Relaxed structures from a DFT study of C at the coincidence interface of Cu(111) with Al-terminated α-Al2O3(0001)

They can include metastable forms and reference structures, such as a clean host or a free molecule. Learned potentials proposed many of the starting structures, and made any amorphous part.

A slab (Al32CCu94O48), relaxed in r2SCAN with the first 29 atoms held:
175
Lattice="8.8491 2.1896 0 -6.3208 6.5688 0 0 0 36.88" pbc="T T F"
O 0.33 1.472 13.375
O -2.054 2.278 13.415
O 4.767 2.576 13.393
O 2.378 3.343 13.393
O -0.175 3.919 13.4
O -2.837 4.761 13.4
O 4.237 5.027 13.393
O -5.208 5.547 13.375
O 1.584 5.838 13.415
O -0.777 6.645 13.4
O -3.318 7.209 13.415
O 1.09 8.306 13.375
Al 1.89 1.812 13.943
Al 6.336 2.918 13.943
Al -1.263 5.108 13.944
Al 3.155 6.215 13.943
Cu -2.489 2.88 16.008
Cu 0.013 2.957 16.011
Cu -3.764 5.079 16.011
Cu 1.28 5.161 16.008
Cu -2.579 7.284 16.008
Cu -0.038 7.289 16.011
Cu 1.235 0.764 16.216
Cu 2.517 2.939 16.158
Cu 5.047 2.898 16.158
Cu 7.571 2.875 16.216
Cu 3.818 5.109 16.158
Cu 2.575 7.307 16.216
Cu -1.263 5.108 16.338
Al -3.159 3.283 6.5
Al 1.266 4.379 6.5
Al -6.319 6.568 6.5
Al -1.895 7.663 6.5
O -1.109 1.205 6.766
O 3.316 2.299 6.766
O 0.777 2.815 6.766
O -1.56 3.643 6.767
O 5.201 3.91 6.766
O -4.268 4.489 6.766
O 2.864 4.737 6.766
O 0.155 5.583 6.767
O -2.383 6.099 6.767
O -4.721 6.927 6.766
O 2.041 7.194 6.766
O -0.297 8.021 6.766
Al 1.898 1.824 7.717
Al 6.322 2.919 7.717
Al -1.263 5.108 7.72
Al 3.162 6.203 7.717
Al -0.631 2.554 7.954
Al 3.794 3.649 7.954
Al -3.791 5.838 7.954
Al 0.633 6.933 7.954
O 2.886 0.793 8.974
O 0.511 1.485 8.972
O 7.309 1.888 8.972
O 4.935 2.58 8.975
O 2.298 3.195 8.975
O -0.276 4.077 8.976
O 6.721 4.29 8.974
O -2.649 4.77 8.976
O 4.149 5.171 8.975
O 1.775 5.863 8.974
O -0.863 6.478 8.976
O 3.561 7.573 8.972
Al -3.159 3.284 9.879
Al 1.265 4.378 9.879
Al -6.319 6.568 9.873
Al -1.894 7.663 9.879
Al 1.899 1.825 10.303
Al 6.32 2.919 10.303
Al -1.263 5.108 10.305
Al 3.163 6.201 10.303
O -0.982 1.035 11.194
O 3.445 2.126 11.203
O 0.86 3.013 11.196
O -1.775 3.619 11.204
O 5.287 4.108 11.203
O -4.139 4.317 11.196
O 2.65 4.712 11.203
O 0.284 5.409 11.204
O -2.297 6.297 11.204
O -4.931 6.902 11.194
O 2.124 7.388 11.194
O -0.51 7.995 11.196
Al -0.633 2.554 12.204
Al 3.794 3.648 12.213
Al -3.79 5.84 12.204
Al 0.635 6.931 12.204
Al -6.319 6.568 12.437
Al 4.432 1.099 12.451
Al 1.267 4.37 12.451
Al 5.683 5.476 12.451
Cu -1.249 2.213 18.141
Cu -3.775 6.539 18.141
Cu 1.234 6.561 18.143
Cu 1.249 2.203 18.188
Cu 3.777 2.178 18.158
Cu 6.314 2.162 18.182
Cu -2.557 4.338 18.185
Cu 0.049 4.367 18.184
Cu 2.532 4.393 18.159
Cu 5.071 4.364 18.157
Cu -1.28 6.606 18.188
Cu 3.815 6.572 18.187
Cu 2.528 8.755 18.233
Cu 2.523 1.439 20.215
Cu -0.005 1.459 20.248
Cu 5.048 1.46 20.243
Cu -1.26 3.643 20.221
Cu 1.277 3.641 20.245
Cu 3.792 3.639 20.217
Cu 6.329 3.637 20.21
Cu -5.052 5.828 20.245
Cu -2.53 5.821 20.225
Cu -0.009 5.827 20.228
Cu 2.518 5.837 20.215
Cu 5.048 5.815 20.242
Cu 1.256 8.013 20.241
Cu 1.259 0.723 22.304
Cu -2.527 2.904 22.279
Cu -0.002 2.917 22.301
Cu 2.53 2.899 22.292
Cu 5.052 2.911 22.289
Cu 7.578 2.906 22.299
Cu -3.797 5.091 22.296
Cu -1.273 5.093 22.302
Cu 1.258 5.101 22.297
Cu 3.776 5.094 22.288
Cu -2.533 7.28 22.292
Cu -0.007 7.28 22.294
Cu 2.523 7.289 22.3
Cu 6.306 2.166 24.349
Cu 5.044 4.371 24.333
Cu -3.806 6.548 24.346
Cu -1.265 2.177 24.355
Cu 1.258 2.18 24.374
Cu 3.787 2.167 24.359
Cu -2.538 4.354 24.362
Cu -0.007 4.371 24.371
Cu 2.511 4.354 24.355
Cu -1.268 6.549 24.372
Cu 3.783 6.55 24.363
Cu 1.255 6.557 24.365
Cu 2.518 8.742 24.372
Cu 5.068 1.44 26.439
Cu -0.027 1.458 26.434
Cu 2.522 1.461 26.439
Cu -1.274 3.64 26.425
Cu 1.246 3.635 26.446
Cu 3.777 3.623 26.392
Cu 6.307 3.634 26.373
Cu -5.09 5.803 26.448
Cu -2.526 5.806 26.415
Cu -0.002 5.827 26.445
Cu 2.512 5.812 26.403
Cu 5.046 5.795 26.435
Cu 1.25 8.009 26.428
C -3.765 6.531 27.757
Cu 5.093 2.896 28.427
Cu 3.782 5.033 28.427
Cu -2.515 2.903 28.474
Cu -0.07 2.932 28.523
Cu 2.446 2.93 28.524
Cu 7.572 2.895 28.466
Cu -1.287 5.119 28.494
Cu 1.202 5.093 28.504
Cu 0.024 7.288 28.542
Cu 2.481 7.264 28.514
Cu 1.113 0.791 28.636
Cu -3.854 4.922 28.715
Cu -2.43 7.417 28.736
Cu 2.629 5.682 30.343
Cu 3.881 3.588 30.358
Cu 6.301 3.612 30.35

A slab (Al32CCu94O48), relaxed in r2SCAN with the first 29 atoms held:
175
Lattice="8.8491 2.1896 0 -6.3208 6.5688 0 0 0 36.88" pbc="T T F"
O 0.33 1.472 13.375
O -2.054 2.278 13.415
O 4.767 2.576 13.393
O 2.378 3.343 13.393
O -0.175 3.919 13.4
O -2.837 4.761 13.4
O 4.237 5.027 13.393
O -5.208 5.547 13.375
O 1.584 5.838 13.415
O -0.777 6.645 13.4
O -3.318 7.209 13.415
O 1.09 8.306 13.375
Al 1.89 1.812 13.943
Al 6.336 2.918 13.943
Al -1.263 5.108 13.944
Al 3.155 6.215 13.943
Cu -2.489 2.88 16.008
Cu 0.013 2.957 16.011
Cu -3.764 5.079 16.011
Cu 1.28 5.161 16.008
Cu -2.579 7.284 16.008
Cu -0.038 7.289 16.011
Cu 1.235 0.764 16.216
Cu 2.517 2.939 16.158
Cu 5.047 2.898 16.158
Cu 7.571 2.875 16.216
Cu 3.818 5.109 16.158
Cu 2.575 7.307 16.216
Cu -1.263 5.108 16.338
Al -3.159 3.284 6.5
Al 1.266 4.379 6.5
Al -6.319 6.568 6.5
Al -1.895 7.663 6.5
O -1.109 1.205 6.766
O 3.316 2.3 6.766
O 0.777 2.815 6.766
O -1.56 3.643 6.767
O 5.201 3.91 6.766
O -4.268 4.489 6.766
O 2.864 4.737 6.766
O 0.155 5.583 6.767
O -2.383 6.099 6.767
O -4.72 6.927 6.766
O 2.041 7.194 6.766
O -0.297 8.021 6.766
Al 1.898 1.824 7.717
Al 6.322 2.919 7.717
Al -1.263 5.108 7.72
Al 3.162 6.203 7.717
Al -0.631 2.554 7.954
Al 3.794 3.649 7.954
Al -3.791 5.838 7.954
Al 0.633 6.933 7.954
O 2.886 0.793 8.974
O 0.511 1.485 8.972
O 7.309 1.888 8.972
O 4.935 2.58 8.975
O 2.298 3.195 8.975
O -0.276 4.077 8.976
O 6.721 4.29 8.974
O -2.649 4.77 8.976
O 4.149 5.171 8.975
O 1.775 5.863 8.974
O -0.863 6.478 8.976
O 3.561 7.573 8.972
Al -3.159 3.284 9.879
Al 1.265 4.378 9.879
Al -6.319 6.568 9.873
Al -1.894 7.663 9.879
Al 1.899 1.825 10.303
Al 6.321 2.919 10.303
Al -1.263 5.108 10.305
Al 3.162 6.201 10.303
O -0.982 1.035 11.194
O 3.445 2.126 11.204
O 0.86 3.013 11.196
O -1.775 3.619 11.204
O 5.287 4.108 11.203
O -4.139 4.317 11.195
O 2.65 4.712 11.203
O 0.284 5.409 11.204
O -2.297 6.298 11.204
O -4.931 6.902 11.194
O 2.124 7.388 11.194
O -0.51 7.995 11.196
Al -0.633 2.554 12.204
Al 3.794 3.649 12.213
Al -3.79 5.84 12.204
Al 0.634 6.931 12.204
Al -6.319 6.568 12.437
Al 4.433 1.099 12.451
Al 1.266 4.37 12.451
Al 5.682 5.477 12.451
Cu -1.247 2.211 18.143
Cu -3.773 6.538 18.14
Cu 1.238 6.564 18.145
Cu 1.248 2.202 18.184
Cu 3.779 2.18 18.155
Cu 6.319 2.161 18.185
Cu -2.556 4.336 18.185
Cu 0.05 4.368 18.183
Cu 2.534 4.393 18.16
Cu 5.074 4.363 18.16
Cu -6.316 6.564 18.236
Cu -1.279 6.608 18.183
Cu 3.819 6.57 18.187
Cu 2.522 1.441 20.209
Cu 5.051 1.46 20.233
Cu -1.256 3.64 20.224
Cu 1.276 3.639 20.24
Cu 3.795 3.639 20.219
Cu 6.337 3.636 20.218
Cu -2.526 5.817 20.22
Cu -0.005 5.831 20.219
Cu 2.526 5.838 20.217
Cu 5.053 5.813 20.247
Cu 0 1.458 20.253
Cu -5.043 5.825 20.25
Cu 1.267 8.016 20.25
Cu 1.265 0.716 22.307
Cu -2.515 2.9 22.292
Cu 0.001 2.913 22.312
Cu 2.527 2.903 22.284
Cu 5.061 2.904 22.284
Cu 7.594 2.913 22.324
Cu -3.785 5.085 22.306
Cu -1.261 5.093 22.29
Cu 1.261 5.101 22.282
Cu 3.786 5.093 22.297
Cu -2.54 7.279 22.267
Cu 0 7.288 22.279
Cu 2.537 7.286 22.314
Cu 3.777 2.162 24.327
Cu 5.068 4.346 24.331
Cu 2.508 4.357 24.346
Cu -1.277 6.571 24.306
Cu 1.259 6.551 24.348
Cu -1.25 2.201 24.423
Cu 1.257 2.171 24.365
Cu 6.335 2.172 24.352
Cu -2.506 4.354 24.365
Cu -0.013 4.369 24.375
Cu -3.813 6.533 24.373
Cu 3.795 6.532 24.382
Cu 2.541 8.732 24.399
Cu 2.504 1.417 26.417
Cu 5.049 1.496 26.367
Cu 1.218 3.619 26.418
Cu 3.77 3.636 26.36
Cu 6.361 3.623 26.422
Cu 2.473 5.767 26.426
Cu 5.134 5.784 26.363
Cu -2.512 5.861 26.362
Cu -0.048 5.877 26.362
Cu 1.281 7.962 26.43
Cu 0.022 1.394 26.453
Cu -5.041 5.697 26.534
Cu -1.242 3.683 26.672
C -1.326 5.748 28.047
Cu 3.959 5.248 28.323
Cu 2.426 2.883 28.398
Cu 4.984 2.919 28.375
Cu 1.35 0.482 28.528
Cu 7.694 2.695 28.475
Cu -3.176 4.917 28.488
Cu 0.474 4.934 28.518
Cu -2.534 7.296 28.517
Cu -2.374 2.631 28.634
Cu 0.061 2.592 28.576
Cu 2.385 7.033 28.589
Cu -0.089 7.29 28.561
Cu 2.382 4.677 29.979
Cu 6.202 2.54 30.326
Cu 3.691 2.44 30.351
Cu 4.832 4.547 30.389

A slab (Al32Cu94O48), relaxed in r2SCAN with the first 29 atoms held:
174
Lattice="8.8491 2.1896 0 -6.3208 6.5688 0 0 0 36.88" pbc="T T F"
O 0.33 1.472 13.375
O -2.054 2.278 13.415
O 4.767 2.576 13.393
O 2.378 3.343 13.393
O -0.175 3.919 13.4
O -2.837 4.761 13.4
O 4.237 5.027 13.393
O -5.208 5.547 13.375
O 1.584 5.838 13.415
O -0.777 6.645 13.4
O -3.318 7.209 13.415
O 1.09 8.306 13.375
Al 1.89 1.812 13.943
Al 6.336 2.918 13.943
Al -1.263 5.108 13.944
Al 3.155 6.215 13.943
Cu -2.489 2.88 16.008
Cu 0.013 2.957 16.011
Cu -3.764 5.079 16.011
Cu 1.28 5.161 16.008
Cu -2.579 7.284 16.008
Cu -0.038 7.289 16.011
Cu 1.235 0.764 16.216
Cu 2.517 2.939 16.158
Cu 5.047 2.898 16.158
Cu 7.571 2.875 16.216
Cu 3.818 5.109 16.158
Cu 2.575 7.306 16.216
Cu -1.263 5.108 16.338
Al -3.159 3.283 6.501
Al 1.265 4.379 6.501
Al -6.319 6.568 6.501
Al -1.895 7.663 6.501
O -1.109 1.205 6.766
O 3.316 2.3 6.767
O 0.777 2.815 6.767
O -1.56 3.643 6.768
O 5.201 3.91 6.767
O -4.269 4.489 6.767
O 2.864 4.737 6.767
O 0.155 5.583 6.768
O -2.383 6.099 6.768
O -4.721 6.927 6.766
O 2.041 7.194 6.766
O -0.297 8.021 6.767
Al 1.898 1.824 7.718
Al 6.322 2.919 7.718
Al -1.263 5.108 7.72
Al 3.162 6.203 7.718
Al -0.631 2.554 7.955
Al 3.794 3.649 7.955
Al -3.791 5.838 7.955
Al 0.633 6.933 7.955
O 2.886 0.793 8.974
O 0.511 1.485 8.972
O 7.309 1.888 8.972
O 4.935 2.58 8.975
O 2.298 3.195 8.975
O -0.276 4.077 8.976
O 6.721 4.29 8.974
O -2.649 4.77 8.976
O 4.149 5.171 8.975
O 1.775 5.863 8.974
O -0.863 6.478 8.976
O 3.561 7.573 8.972
Al -3.159 3.284 9.879
Al 1.265 4.378 9.879
Al -6.319 6.568 9.873
Al -1.894 7.663 9.879
Al 1.899 1.825 10.303
Al 6.32 2.919 10.303
Al -1.263 5.108 10.306
Al 3.162 6.201 10.303
O -0.982 1.035 11.194
O 3.445 2.126 11.204
O 0.86 3.013 11.196
O -1.776 3.619 11.205
O 5.287 4.108 11.204
O -4.139 4.317 11.196
O 2.65 4.712 11.204
O 0.284 5.409 11.205
O -2.297 6.297 11.204
O -4.931 6.902 11.194
O 2.124 7.388 11.194
O -0.51 7.995 11.196
Al -0.633 2.554 12.204
Al 3.794 3.649 12.213
Al -3.79 5.84 12.204
Al 0.634 6.931 12.204
Al -6.319 6.568 12.437
Al 4.432 1.099 12.451
Al 1.267 4.37 12.452
Al 5.682 5.476 12.451
Cu -1.25 2.213 18.144
Cu -3.775 6.538 18.142
Cu 1.235 6.563 18.143
Cu 1.247 2.203 18.185
Cu 3.776 2.179 18.158
Cu 6.315 2.163 18.185
Cu -2.558 4.338 18.185
Cu 0.047 4.369 18.185
Cu 2.533 4.392 18.159
Cu 5.071 4.363 18.16
Cu -1.28 6.608 18.187
Cu 3.816 6.571 18.186
Cu 2.529 8.755 18.234
Cu 2.521 1.438 20.212
Cu -0.004 1.457 20.247
Cu 5.046 1.459 20.242
Cu -1.263 3.643 20.225
Cu 1.275 3.64 20.241
Cu 3.79 3.638 20.223
Cu 6.329 3.639 20.215
Cu -5.052 5.824 20.245
Cu -2.529 5.821 20.225
Cu -0.01 5.828 20.227
Cu 2.519 5.836 20.214
Cu 5.048 5.815 20.241
Cu 1.255 8.012 20.245
Cu 1.259 0.716 22.303
Cu -2.53 2.906 22.292
Cu -0.005 2.915 22.295
Cu 2.526 2.9 22.29
Cu 5.054 2.913 22.29
Cu 7.579 2.909 22.304
Cu -3.794 5.091 22.296
Cu -1.272 5.097 22.308
Cu 1.255 5.102 22.293
Cu 3.779 5.097 22.289
Cu -2.54 7.281 22.292
Cu -0.014 7.285 22.296
Cu 2.52 7.285 22.302
Cu 3.788 2.173 24.348
Cu 2.514 4.358 24.349
Cu 5.042 4.37 24.349
Cu -1.266 2.181 24.363
Cu 1.252 2.175 24.355
Cu 6.308 2.172 24.357
Cu -2.536 4.359 24.37
Cu -0.009 4.367 24.369
Cu -3.802 6.541 24.363
Cu -1.281 6.552 24.371
Cu 1.243 6.557 24.364
Cu 3.782 6.553 24.356
Cu 2.517 8.742 24.37
Cu -0.012 1.436 26.434
Cu 2.519 1.434 26.391
Cu 5.052 1.428 26.421
Cu 1.239 3.623 26.421
Cu 3.779 3.626 26.409
Cu 6.308 3.632 26.391
Cu -5.074 5.817 26.433
Cu -2.529 5.795 26.449
Cu -0.039 5.817 26.448
Cu 2.511 5.815 26.391
Cu 5.047 5.829 26.422
Cu 1.253 8.009 26.435
Cu -1.265 3.65 26.45
Cu -2.528 2.928 28.417
Cu 1.214 5.083 28.413
Cu -2.524 7.249 28.417
Cu 1.244 0.695 28.498
Cu 5.047 2.843 28.454
Cu -0.029 2.871 28.483
Cu 2.468 2.921 28.456
Cu 7.585 2.897 28.499
Cu -3.821 5.112 28.48
Cu 3.824 5.113 28.455
Cu 0.018 7.276 28.482
Cu 2.508 7.284 28.501
Cu 2.642 1.475 30.32
Cu 6.209 3.721 30.32
Cu 2.477 5.672 30.318
Cu 3.781 3.621 30.385

A slab (Al32Cu94O48), relaxed in r2SCAN with the first 29 atoms held:
174
Lattice="8.8491 2.1896 0 -6.3208 6.5688 0 0 0 36.88" pbc="T T F"
O 0.33 1.472 13.375
O -2.054 2.278 13.415
O 4.767 2.576 13.393
O 2.378 3.343 13.393
O -0.175 3.919 13.4
O -2.837 4.761 13.4
O 4.237 5.027 13.393
O -5.208 5.547 13.375
O 1.584 5.838 13.415
O -0.777 6.645 13.4
O -3.318 7.209 13.415
O 1.09 8.306 13.375
Al 1.89 1.812 13.943
Al 6.336 2.918 13.943
Al -1.263 5.108 13.944
Al 3.155 6.215 13.943
Cu -2.489 2.88 16.008
Cu 0.013 2.957 16.011
Cu -3.764 5.079 16.011
Cu 1.28 5.161 16.008
Cu -2.579 7.284 16.008
Cu -0.038 7.289 16.011
Cu 1.235 0.764 16.216
Cu 2.517 2.939 16.158
Cu 5.047 2.898 16.158
Cu 7.571 2.875 16.216
Cu 3.818 5.109 16.158
Cu 2.575 7.307 16.216
Cu -1.263 5.108 16.338
Al -3.159 3.284 6.5
Al 1.266 4.379 6.5
Al -6.319 6.568 6.5
Al -1.895 7.663 6.5
O -1.109 1.205 6.766
O 3.316 2.3 6.766
O 0.777 2.816 6.766
O -1.56 3.643 6.767
O 5.201 3.91 6.766
O -4.268 4.489 6.766
O 2.864 4.737 6.766
O 0.156 5.583 6.767
O -2.383 6.099 6.767
O -4.72 6.927 6.766
O 2.041 7.194 6.766
O -0.297 8.021 6.766
Al 1.898 1.824 7.718
Al 6.322 2.919 7.717
Al -1.263 5.109 7.72
Al 3.162 6.203 7.717
Al -0.631 2.554 7.954
Al 3.794 3.649 7.954
Al -3.791 5.838 7.954
Al 0.633 6.933 7.954
O 2.886 0.793 8.974
O 0.511 1.485 8.972
O 7.309 1.888 8.972
O 4.935 2.58 8.975
O 2.298 3.195 8.975
O -0.276 4.077 8.976
O 6.721 4.29 8.974
O -2.649 4.77 8.976
O 4.149 5.171 8.975
O 1.775 5.863 8.974
O -0.863 6.478 8.976
O 3.562 7.573 8.972
Al -3.159 3.284 9.879
Al 1.265 4.378 9.879
Al -6.319 6.568 9.873
Al -1.894 7.663 9.879
Al 1.899 1.825 10.303
Al 6.321 2.919 10.303
Al -1.263 5.108 10.305
Al 3.163 6.202 10.303
O -0.982 1.035 11.194
O 3.445 2.126 11.203
O 0.86 3.013 11.196
O -1.775 3.619 11.204
O 5.287 4.108 11.203
O -4.139 4.317 11.196
O 2.65 4.712 11.203
O 0.284 5.409 11.204
O -2.297 6.297 11.204
O -4.931 6.902 11.194
O 2.124 7.389 11.194
O -0.51 7.995 11.196
Al -0.633 2.554 12.204
Al 3.794 3.649 12.213
Al -3.79 5.84 12.204
Al 0.634 6.931 12.204
Al -6.319 6.568 12.437
Al 4.432 1.099 12.451
Al 1.267 4.37 12.451
Al 5.683 5.476 12.451
Cu -1.248 2.212 18.144
Cu -3.774 6.539 18.142
Cu 1.237 6.563 18.144
Cu 1.249 2.203 18.184
Cu 3.778 2.179 18.157
Cu 6.316 2.162 18.183
Cu -2.557 4.338 18.184
Cu 0.049 4.369 18.183
Cu 2.534 4.393 18.159
Cu 5.073 4.363 18.16
Cu -1.28 6.608 18.186
Cu 3.818 6.571 18.185
Cu 2.531 8.754 18.235
Cu 2.523 1.439 20.213
Cu 0.001 1.457 20.247
Cu 5.048 1.459 20.24
Cu -1.258 3.643 20.223
Cu 1.277 3.64 20.239
Cu 3.792 3.639 20.22
Cu 6.334 3.636 20.215
Cu -5.048 5.823 20.248
Cu -2.528 5.819 20.224
Cu -0.008 5.829 20.225
Cu 2.524 5.837 20.215
Cu 5.051 5.816 20.243
Cu 1.257 8.012 20.245
Cu 1.264 0.715 22.306
Cu -2.523 2.905 22.285
Cu 0.001 2.912 22.297
Cu 2.529 2.903 22.288
Cu 5.057 2.913 22.286
Cu 7.586 2.906 22.304
Cu -3.79 5.09 22.306
Cu -1.269 5.096 22.304
Cu 1.26 5.103 22.286
Cu 3.783 5.098 22.29
Cu -2.537 7.279 22.287
Cu -0.012 7.284 22.295
Cu 2.524 7.287 22.305
Cu 3.788 2.169 24.337
Cu 6.315 2.173 24.348
Cu 2.519 4.366 24.347
Cu 5.053 4.37 24.338
Cu -1.258 2.177 24.361
Cu 1.263 2.173 24.358
Cu -2.528 4.354 24.372
Cu -0.004 4.368 24.359
Cu -3.797 6.542 24.375
Cu -1.28 6.546 24.365
Cu 1.249 6.557 24.358
Cu 3.786 6.555 24.365
Cu 2.527 8.741 24.384
Cu 0.003 1.442 26.442
Cu 2.528 1.428 26.407
Cu 5.049 1.423 26.393
Cu -1.257 3.645 26.448
Cu 1.251 3.636 26.403
Cu 3.787 3.629 26.382
Cu 6.326 3.633 26.386
Cu -0.031 5.81 26.44
Cu 2.507 5.83 26.404
Cu 5.057 5.819 26.416
Cu 1.254 8.009 26.43
Cu -5.068 5.811 26.459
Cu -2.518 5.789 26.457
Cu -2.51 2.908 28.436
Cu 2.47 2.877 28.43
Cu 5.066 2.878 28.383
Cu 1.244 5.097 28.435
Cu 3.786 5.151 28.432
Cu -2.542 7.247 28.442
Cu -0.002 7.251 28.449
Cu 1.276 0.691 28.511
Cu 0.007 2.904 28.464
Cu 7.622 2.923 28.493
Cu -3.808 5.079 28.475
Cu 2.487 7.287 28.54
Cu 3.796 2.211 30.343
Cu 6.251 2.183 30.336
Cu 2.565 4.338 30.32
Cu 5.026 4.311 30.337

A slab (Al32Cu95O48), relaxed in r2SCAN with the first 29 atoms held:
175
Lattice="8.8491 2.1896 0 -6.3208 6.5688 0 0 0 36.88" pbc="T T F"
O 0.33 1.472 13.375
O -2.054 2.278 13.415
O 4.767 2.576 13.393
O 2.378 3.343 13.393
O -0.175 3.919 13.4
O -2.837 4.761 13.4
O 4.237 5.027 13.393
O -5.208 5.547 13.375
O 1.584 5.838 13.415
O -0.777 6.645 13.4
O -3.318 7.209 13.415
O 1.09 8.306 13.375
Al 1.89 1.812 13.943
Al 6.336 2.918 13.943
Al -1.263 5.108 13.944
Al 3.155 6.215 13.943
Cu -2.489 2.88 16.008
Cu 0.013 2.957 16.011
Cu -3.764 5.079 16.011
Cu 1.28 5.161 16.008
Cu -2.579 7.284 16.008
Cu -0.038 7.289 16.011
Cu 1.235 0.764 16.216
Cu 2.517 2.939 16.158
Cu 5.047 2.898 16.158
Cu 7.571 2.875 16.216
Cu 3.818 5.109 16.158
Cu 2.575 7.307 16.216
Cu -1.263 5.108 16.338
Al -3.159 3.283 6.5
Al 1.266 4.379 6.5
Al -6.319 6.568 6.5
Al -1.895 7.663 6.5
O -1.109 1.205 6.766
O 3.316 2.299 6.766
O 0.777 2.815 6.766
O -1.56 3.643 6.767
O 5.201 3.91 6.766
O -4.268 4.489 6.766
O 2.864 4.737 6.766
O 0.155 5.583 6.767
O -2.383 6.099 6.767
O -4.72 6.927 6.766
O 2.041 7.194 6.766
O -0.297 8.021 6.766
Al 1.898 1.824 7.718
Al 6.322 2.919 7.717
Al -1.263 5.108 7.72
Al 3.162 6.203 7.717
Al -0.631 2.554 7.954
Al 3.794 3.649 7.954
Al -3.791 5.838 7.954
Al 0.633 6.933 7.954
O 2.886 0.793 8.974
O 0.511 1.485 8.972
O 7.309 1.888 8.972
O 4.935 2.58 8.975
O 2.298 3.195 8.975
O -0.276 4.077 8.976
O 6.721 4.29 8.974
O -2.649 4.77 8.976
O 4.149 5.171 8.975
O 1.775 5.863 8.974
O -0.863 6.478 8.976
O 3.561 7.573 8.972
Al -3.159 3.284 9.879
Al 1.265 4.378 9.879
Al -6.319 6.568 9.873
Al -1.894 7.663 9.879
Al 1.899 1.825 10.303
Al 6.321 2.919 10.303
Al -1.263 5.108 10.305
Al 3.163 6.201 10.303
O -0.982 1.035 11.194
O 3.445 2.126 11.203
O 0.86 3.013 11.196
O -1.775 3.619 11.204
O 5.287 4.108 11.203
O -4.139 4.317 11.196
O 2.65 4.712 11.203
O 0.284 5.409 11.204
O -2.297 6.297 11.204
O -4.931 6.902 11.194
O 2.124 7.388 11.194
O -0.51 7.995 11.196
Al -0.633 2.554 12.204
Al 3.794 3.649 12.213
Al -3.79 5.84 12.204
Al 0.635 6.931 12.204
Al -6.319 6.568 12.437
Al 4.433 1.099 12.451
Al 1.267 4.37 12.451
Al 5.683 5.476 12.451
Cu -1.247 2.209 18.143
Cu -3.773 6.537 18.142
Cu 1.238 6.561 18.144
Cu 1.25 2.2 18.184
Cu 3.779 2.177 18.158
Cu 6.317 2.16 18.183
Cu -2.556 4.335 18.183
Cu 0.05 4.366 18.183
Cu 2.534 4.391 18.159
Cu 5.073 4.361 18.16
Cu -1.278 6.606 18.187
Cu 3.818 6.569 18.185
Cu 2.531 8.752 18.236
Cu 2.524 1.436 20.214
Cu 0.002 1.454 20.247
Cu 5.05 1.456 20.241
Cu -1.257 3.639 20.222
Cu 1.279 3.635 20.24
Cu 3.795 3.635 20.221
Cu 6.335 3.632 20.214
Cu -5.046 5.82 20.247
Cu -2.526 5.816 20.224
Cu -0.005 5.826 20.225
Cu 2.526 5.834 20.215
Cu 5.054 5.813 20.243
Cu 1.26 8.008 20.244
Cu 1.266 0.71 22.305
Cu -2.521 2.897 22.285
Cu 0.003 2.906 22.297
Cu 2.531 2.898 22.291
Cu 5.059 2.905 22.289
Cu 7.588 2.899 22.303
Cu -3.788 5.086 22.305
Cu -1.266 5.089 22.299
Cu 1.265 5.096 22.287
Cu 3.787 5.092 22.291
Cu -2.535 7.274 22.287
Cu -0.007 7.277 22.295
Cu 2.528 7.28 22.305
Cu 3.79 2.163 24.342
Cu 5.058 4.361 24.343
Cu -1.256 2.166 24.361
Cu 1.263 2.167 24.359
Cu 6.319 2.164 24.351
Cu -2.527 4.347 24.366
Cu 0 4.362 24.357
Cu 2.525 4.361 24.352
Cu -3.799 6.54 24.376
Cu -1.276 6.543 24.36
Cu 3.791 6.549 24.368
Cu 1.256 6.551 24.361
Cu 2.529 8.734 24.383
Cu 0.012 1.433 26.444
Cu 2.529 1.424 26.415
Cu 5.05 1.424 26.4
Cu -1.254 3.613 26.425
Cu 1.264 3.626 26.406
Cu 3.79 3.621 26.393
Cu 6.328 3.62 26.395
Cu -2.535 5.794 26.428
Cu -0.011 5.815 26.42
Cu 2.514 5.82 26.414
Cu 5.056 5.801 26.421
Cu 1.256 8.001 26.436
Cu -5.065 5.798 26.465
Cu 2.482 2.856 28.437
Cu 5.074 2.881 28.393
Cu 3.778 5.136 28.439
Cu 1.28 0.681 28.51
Cu -2.495 2.899 28.477
Cu 0.011 2.898 28.497
Cu 7.63 2.901 28.485
Cu -3.787 5.059 28.509
Cu -1.266 5.066 28.474
Cu 1.234 5.088 28.469
Cu -2.533 7.222 28.476
Cu -0.004 7.239 28.494
Cu 2.501 7.275 28.537
Cu 2.559 4.31 30.334
Cu 3.816 2.204 30.356
Cu 6.269 2.22 30.351
Cu 5.01 4.321 30.357
